Relaxed structures: Pm-3n V3Sn(110) on P4/mbm Nb3Si2(110)

2 cells of V3Sn(110) on 2 of Nb3Si2(110), with [1-10] along [001]; the film is strained by +0.4% and −3.6% in the plane and +1.9% along its normal. The learned potential PET-MAD placed the film on the substrate, for up to three pairs of terminations. DFT then relaxed up to 6 Å on each side of the interface, with the rest of the substrate held and the rest of the film rigid, and the same atoms of each slab alone.

The interface (36 Nb, 24 Si, 16 Sn and 48 V atoms), relaxed in r2SCAN+rVV10:
124
Lattice="6.9948 0 0 0 9.5031 0 0 0 40.32" pbc="T T F"
Si 3.496 5.939 6.6
Si 6.994 5.939 6.6
Si 0 8.319 6.6
Si 3.498 8.319 6.6
Nb 1.749 0.672 6.994
Nb 5.246 0.672 6.994
Nb 1.748 4.081 6.993
Nb 5.245 4.081 6.993
Si 0 2.375 7.814
Si 3.497 2.375 7.814
Nb 1.749 7.127 8.306
Nb 5.246 7.127 8.306
Nb 0 0.001 9.075
Nb 3.497 0.001 9.075
Nb 3.495 4.751 9.075
Nb 6.993 4.751 9.075
Nb 1.748 2.379 9.855
Nb 5.246 2.379 9.855
Si 3.497 7.128 10.24
Si 6.994 7.128 10.24
Si 0 1.167 11.444
Si 3.497 1.167 11.444
Si 0 3.585 11.444
Si 3.497 3.585 11.444
Nb 1.749 5.495 11.444
Nb 5.246 5.495 11.444
Nb 1.749 8.759 11.444
Nb 5.246 8.759 11.444
Si 0 7.127 12.654
Si 3.497 7.127 12.654
Nb 1.749 2.376 13.076
Nb 5.246 2.376 13.076
Nb 0 0 13.82
Nb 3.497 0 13.82
Nb 0 4.752 13.82
Nb 3.497 4.752 13.82
Nb 1.745 7.139 14.564
Nb 5.242 7.149 14.558
Si 0.003 2.372 15.011
Si 3.5 2.373 14.952
Nb 1.755 0.724 16.117
Nb 1.753 4.024 16.124
Nb 5.268 4.021 16.126
Nb 5.236 0.759 16.15
Si 3.513 5.92 16.216
Si 6.972 5.956 16.181
Si 3.507 8.321 16.227
Si 6.953 8.372 16.289
Si 3.446 2.356 17.284
Si 0.135 2.307 17.468
Nb 1.71 7.125 17.772
Nb 5.241 7.103 17.916
Nb 0.074 4.728 18.493
Nb 3.512 4.75 18.623
Nb 3.584 9.459 18.609
Nb 6.772 0.05 18.838
Nb 5.154 2.548 19.017
Nb 2.1 2.361 19.401
Si 3.054 7.034 19.919
Si 0.19 7.243 20.029
V 5.65 5.287 20.364
V 1.859 9.251 20.451
V 1.633 4.867 20.637
V 6.845 2.284 20.683
V 4.876 8.181 20.957
V 4.332 0.972 21.169
V 4.083 3.309 21.422
V 4.055 5.731 21.719
V 6.98 9.248 21.978
V 1.579 2.107 22.135
V 1.585 6.879 22.17
V 6.833 4.4 22.361
Sn 6.023 6.878 23.137
Sn 2.608 9.225 23.06
Sn 5.94 2.048 23.199
Sn 2.382 4.436 23.285
V 3.359 2.072 24.126
V 5.057 4.484 24.132
V 3.357 6.84 24.102
V 5.181 9.206 24.119
V 0.751 0.871 24.914
V 0.77 8.07 24.904
V 0.687 3.261 24.975
V 0.686 5.7 24.976
V 5.099 6.852 25.747
V 3.399 9.23 25.711
V 5.067 2.083 25.78
V 3.388 4.463 25.817
Sn 2.48 2.092 26.711
Sn 5.98 4.469 26.715
Sn 2.48 6.843 26.711
Sn 5.98 9.22 26.715
V 6.875 2.094 27.643
V 1.59 4.468 27.641
V 6.875 6.845 27.643
V 1.59 9.219 27.641
V 4.226 0.904 28.487
V 4.227 3.281 28.485
V 4.226 5.656 28.487
V 4.227 8.032 28.485
V 1.586 2.094 29.336
V 6.872 4.468 29.338
V 1.586 6.845 29.336
V 6.872 9.219 29.338
Sn 5.977 2.092 30.222
Sn 2.478 4.469 30.224
Sn 5.977 6.843 30.222
Sn 2.478 9.221 30.224
V 3.428 2.094 31.209
V 5.027 4.469 31.206
V 3.428 6.846 31.209
V 5.027 9.221 31.206
V 0.726 0.905 31.964
V 0.731 3.279 31.961
V 0.726 5.656 31.964
V 0.731 8.031 31.961
V 5.137 2.088 32.823
V 3.322 4.465 32.823
V 5.137 6.84 32.823
V 3.322 9.217 32.823
Sn 2.468 2.091 33.828
Sn 5.984 4.464 33.828
Sn 2.468 6.842 33.828
Sn 5.984 9.216 33.828

The strained slab of Pm-3n V3Sn(110) alone (16 Sn and 48 V atoms), relaxed in r2SCAN+rVV10:
64
Lattice="6.9948 0 0 0 9.5031 0 0 0 26.88" pbc="T T F"
V 6.706 2.076 6.807
V 1.719 4.441 6.804
V 6.705 6.819 6.807
V 1.721 9.203 6.803
V 4.207 0.885 7.712
V 4.204 3.257 7.715
V 4.206 5.639 7.714
V 4.209 8.011 7.713
V 1.568 2.072 8.093
V 6.851 4.447 8.093
V 1.568 6.823 8.087
V 6.854 9.199 8.09
Sn 6.049 2.071 9.386
Sn 2.368 4.448 9.387
Sn 6.05 6.824 9.386
Sn 2.37 9.197 9.386
V 3.424 2.072 10.267
V 4.998 4.447 10.259
V 3.426 6.822 10.267
V 4.998 9.199 10.259
V 0.712 0.886 11.179
V 0.71 3.256 11.18
V 0.71 5.638 11.181
V 0.711 8.009 11.18
V 5.051 2.072 11.951
V 3.356 4.448 11.952
V 5.051 6.824 11.952
V 3.355 9.199 11.952
Sn 2.456 2.071 12.887
Sn 5.956 4.448 12.891
Sn 2.456 6.823 12.887
Sn 5.956 9.2 12.891
V 6.851 2.073 13.819
V 1.566 4.447 13.816
V 6.851 6.825 13.819
V 1.566 9.199 13.816
V 4.202 0.884 14.663
V 4.203 3.26 14.661
V 4.202 5.635 14.663
V 4.203 8.011 14.661
V 1.561 2.073 15.511
V 6.848 4.447 15.514
V 1.561 6.825 15.511
V 6.848 9.199 15.514
Sn 5.953 2.071 16.398
Sn 2.454 4.449 16.399
Sn 5.953 6.823 16.398
Sn 2.454 9.2 16.399
V 3.403 2.074 17.385
V 5.003 4.449 17.382
V 3.403 6.825 17.385
V 5.003 9.2 17.382
V 0.702 0.884 18.14
V 0.707 3.259 18.137
V 0.702 5.636 18.14
V 0.707 8.01 18.137
V 5.113 2.067 18.999
V 3.298 4.445 18.999
V 5.113 6.819 18.999
V 3.298 9.196 18.999
Sn 2.444 2.07 20.004
Sn 5.96 4.444 20.004
Sn 2.444 6.822 20.004
Sn 5.96 9.195 20.004

The interface (36 Nb, 24 Si, 16 Sn and 48 V atoms), relaxed in r2SCAN+rVV10:
124
Lattice="6.9948 0 0 0 9.5031 0 0 0 40.96" pbc="T T F"
Si 3.488 7.126 6.701
Si 6.985 7.126 6.701
Nb 1.752 2.376 7.288
Nb 5.249 2.376 7.288
Nb 3.495 0.04 7.788
Nb 6.993 0.04 7.788
Nb 0.003 4.71 7.791
Nb 3.5 4.71 7.791
Nb 1.748 7.131 8.652
Nb 5.245 7.131 8.652
Si 0.002 2.374 9.041
Si 3.499 2.374 9.041
Nb 1.749 0.753 10.235
Nb 5.247 0.753 10.235
Nb 1.751 4.001 10.236
Nb 5.249 4.001 10.236
Si 0.001 5.907 10.176
Si 3.498 5.907 10.176
Si 0 8.349 10.177
Si 3.497 8.349 10.177
Si 0 2.376 11.408
Si 3.497 2.376 11.408
Nb 1.748 7.128 11.836
Nb 5.246 7.128 11.836
Nb 0 0 12.559
Nb 3.497 0 12.559
Nb 0 4.752 12.559
Nb 3.497 4.752 12.559
Nb 1.749 2.376 13.303
Nb 5.246 2.376 13.303
Si 0 7.127 13.726
Si 3.497 7.127 13.726
Si 0 1.167 14.935
Si 3.497 1.167 14.935
Si 0 3.585 14.935
Si 3.497 3.585 14.935
Nb 1.749 5.495 14.935
Nb 5.246 5.495 14.935
Nb 1.749 8.759 14.935
Nb 5.246 8.759 14.935
Si 3.491 7.12 16.14
Si 6.993 7.113 16.14
Nb 1.754 2.368 16.59
Nb 5.243 2.386 16.592
Nb 0.014 0.008 17.258
Nb 3.518 4.741 17.349
Nb 6.987 4.738 17.322
Nb 3.484 9.501 17.319
Nb 1.753 7.117 18.034
Nb 5.225 7.071 18.021
Si 0.004 2.356 18.597
Si 3.511 2.362 18.628
Nb 5.17 0.644 19.45
Nb 1.832 4.029 19.48
Si 6.939 8.342 19.537
Nb 1.751 0.683 19.652
Nb 5.305 3.989 19.709
Si 0.094 5.879 19.747
Si 3.513 5.914 19.827
Si 3.456 8.251 19.774
V 5.41 7.112 20.962
V 0.527 2.813 21.147
V 1.433 7.477 21.119
V 6.358 0.362 21.502
V 3.453 2.065 21.582
V 3.363 4.398 21.882
V 3.559 9.13 22.056
V 3.445 6.814 22.225
V 0.642 5.359 22.252
V 1.001 0.652 22.73
V 6.026 3.081 22.683
V 6.162 7.987 23.041
Sn 1.676 3.137 23.625
Sn 5.279 5.515 23.644
Sn 5.132 0.822 23.861
Sn 1.686 7.802 23.861
V 4.267 3.221 24.613
V 2.509 0.781 24.693
V 2.645 5.429 24.654
V 4.293 7.863 24.704
V 6.97 1.995 25.515
V 6.938 4.306 25.496
V 6.952 9.056 25.524
V 6.894 6.657 25.571
V 2.576 3.135 26.264
V 4.298 5.524 26.297
V 4.252 0.763 26.407
V 2.609 7.89 26.408
Sn 1.685 0.761 27.274
Sn 5.185 3.139 27.279
Sn 1.685 5.513 27.274
Sn 5.185 7.89 27.279
V 6.08 0.763 28.206
V 0.795 3.138 28.204
V 6.08 5.515 28.206
V 0.795 7.889 28.204
V 3.432 1.95 29.049
V 3.432 6.702 29.049
V 3.431 4.326 29.05
V 3.431 9.077 29.05
V 0.79 0.763 29.899
V 6.077 3.137 29.902
V 0.79 5.515 29.899
V 6.077 7.889 29.902
Sn 5.182 0.762 30.785
Sn 1.683 3.139 30.787
Sn 5.182 5.513 30.785
Sn 1.683 7.891 30.787
V 2.632 0.764 31.772
V 4.232 3.139 31.77
V 2.632 5.515 31.772
V 4.232 7.891 31.77
V 6.931 1.949 32.524
V 6.926 4.326 32.527
V 6.931 6.701 32.524
V 6.926 9.078 32.527
V 4.342 0.758 33.387
V 2.527 3.135 33.386
V 4.342 5.509 33.387
V 2.527 7.887 33.386
Sn 1.673 0.761 34.392
Sn 5.189 3.134 34.391
Sn 1.673 5.512 34.392
Sn 5.189 7.886 34.391

The interface (36 Nb, 24 Si, 16 Sn and 48 V atoms), relaxed in r2SCAN+rVV10:
124
Lattice="6.9948 0 0 0 9.5031 0 0 0 40.96" pbc="T T F"
Si 0 6.14 6.501
Si 3.497 6.14 6.501
Nb 1.75 4.236 6.715
Nb 5.247 4.236 6.715
Si 0 2.38 7.473
Si 3.498 2.38 7.473
Nb 1.749 7.166 8.148
Nb 5.247 7.166 8.148
Nb 0.002 0.028 8.721
Nb 3.5 0.028 8.721
Nb 3.496 4.78 8.824
Nb 6.993 4.78 8.824
Nb 1.749 2.35 9.503
Nb 5.247 2.35 9.503
Si -0.001 7.174 9.968
Si 3.497 7.174 9.968
Si 0.001 1.168 11.106
Si 3.498 1.168 11.106
Si 0 3.56 11.136
Si 3.498 3.56 11.136
Nb 1.75 5.499 11.179
Nb 5.247 5.499 11.179
Nb 1.75 8.775 11.177
Nb 5.248 8.775 11.177
Si 0 7.127 12.337
Si 3.497 7.127 12.337
Nb 1.749 2.376 12.759
Nb 5.246 2.376 12.759
Nb 0 0 13.503
Nb 3.497 0 13.503
Nb 0 4.752 13.503
Nb 3.497 4.752 13.503
Nb 1.749 7.127 14.247
Nb 5.246 7.127 14.247
Si 0 2.376 14.67
Si 3.497 2.376 14.67
Nb 1.743 0.73 15.832
Nb 5.253 0.729 15.806
Nb 1.747 4.015 15.835
Nb 5.243 4.017 15.832
Si 6.989 5.923 15.947
Si 3.496 5.962 15.875
Si 3.504 8.35 15.943
Si 6.99 8.323 15.905
Si 3.529 2.337 17.017
Si 6.963 2.366 17.04
Nb 1.736 7.167 17.558
Nb 5.265 7.162 17.63
Nb 3.566 4.743 18.149
Nb 6.955 9.483 18.283
Nb 3.42 0.041 18.382
Nb 6.927 4.7 18.351
Nb 1.753 2.3 18.759
Nb 5.213 2.207 18.884
Si 3.473 7.281 19.605
Si 0.105 7.278 19.808
Nb 1.895 5.344 20.115
Si 3.574 3.349 20.372
Nb 5.082 5.461 20.489
V 5.268 8.91 20.452
V 0.535 0.421 20.99
Si 1.333 2.815 21.152
V 5.732 2.645 21.471
V 0.303 4.987 21.756
V 2.904 8.519 21.84
V 3.278 1.363 21.901
V 2.959 6.294 22.337
V 0.439 7.438 22.473
V 3.028 4.046 22.569
V 5.675 0.456 22.742
V 5.684 5.022 23.248
V 0.334 2.822 23.29
Sn 1.28 0.32 23.713
Sn 4.895 7.552 23.748
Sn 4.72 2.649 24.065
Sn 1.245 5.218 24.213
V 3.829 0.266 24.832
V 2.124 2.672 24.941
V 3.889 5.191 24.895
V 2.233 7.592 24.864
V 6.566 1.466 25.706
V 6.51 8.728 25.676
V 6.467 3.928 25.784
V 6.426 6.398 25.801
V 2.126 0.386 26.434
V 3.877 7.52 26.474
V 3.825 2.779 26.63
V 2.184 5.143 26.695
Sn 4.747 0.393 27.504
Sn 1.247 2.767 27.5
Sn 4.747 5.144 27.504
Sn 1.247 7.519 27.5
V 0.357 0.392 28.43
V 5.642 2.769 28.432
V 0.357 5.143 28.43
V 5.642 7.521 28.432
V 2.993 1.58 29.276
V 2.994 3.956 29.274
V 2.993 6.332 29.276
V 2.994 8.708 29.274
V 5.639 0.392 30.128
V 0.353 2.769 30.125
V 5.639 5.143 30.128
V 0.353 7.521 30.125
Sn 1.245 0.393 31.013
Sn 4.744 2.768 31.011
Sn 1.245 5.145 31.013
Sn 4.744 7.519 31.011
V 3.795 0.393 31.995
V 2.195 2.77 31.998
V 3.795 5.145 31.995
V 2.195 7.521 31.998
V 6.493 3.955 32.75
V 6.493 8.706 32.75
V 6.488 1.58 32.753
V 6.488 6.332 32.753
V 2.089 0.39 33.612
V 3.904 2.764 33.612
V 2.089 5.141 33.612
V 3.904 7.515 33.612
Sn 4.751 0.388 34.617
Sn 1.235 2.766 34.617
Sn 4.751 5.14 34.617
Sn 1.235 7.518 34.617
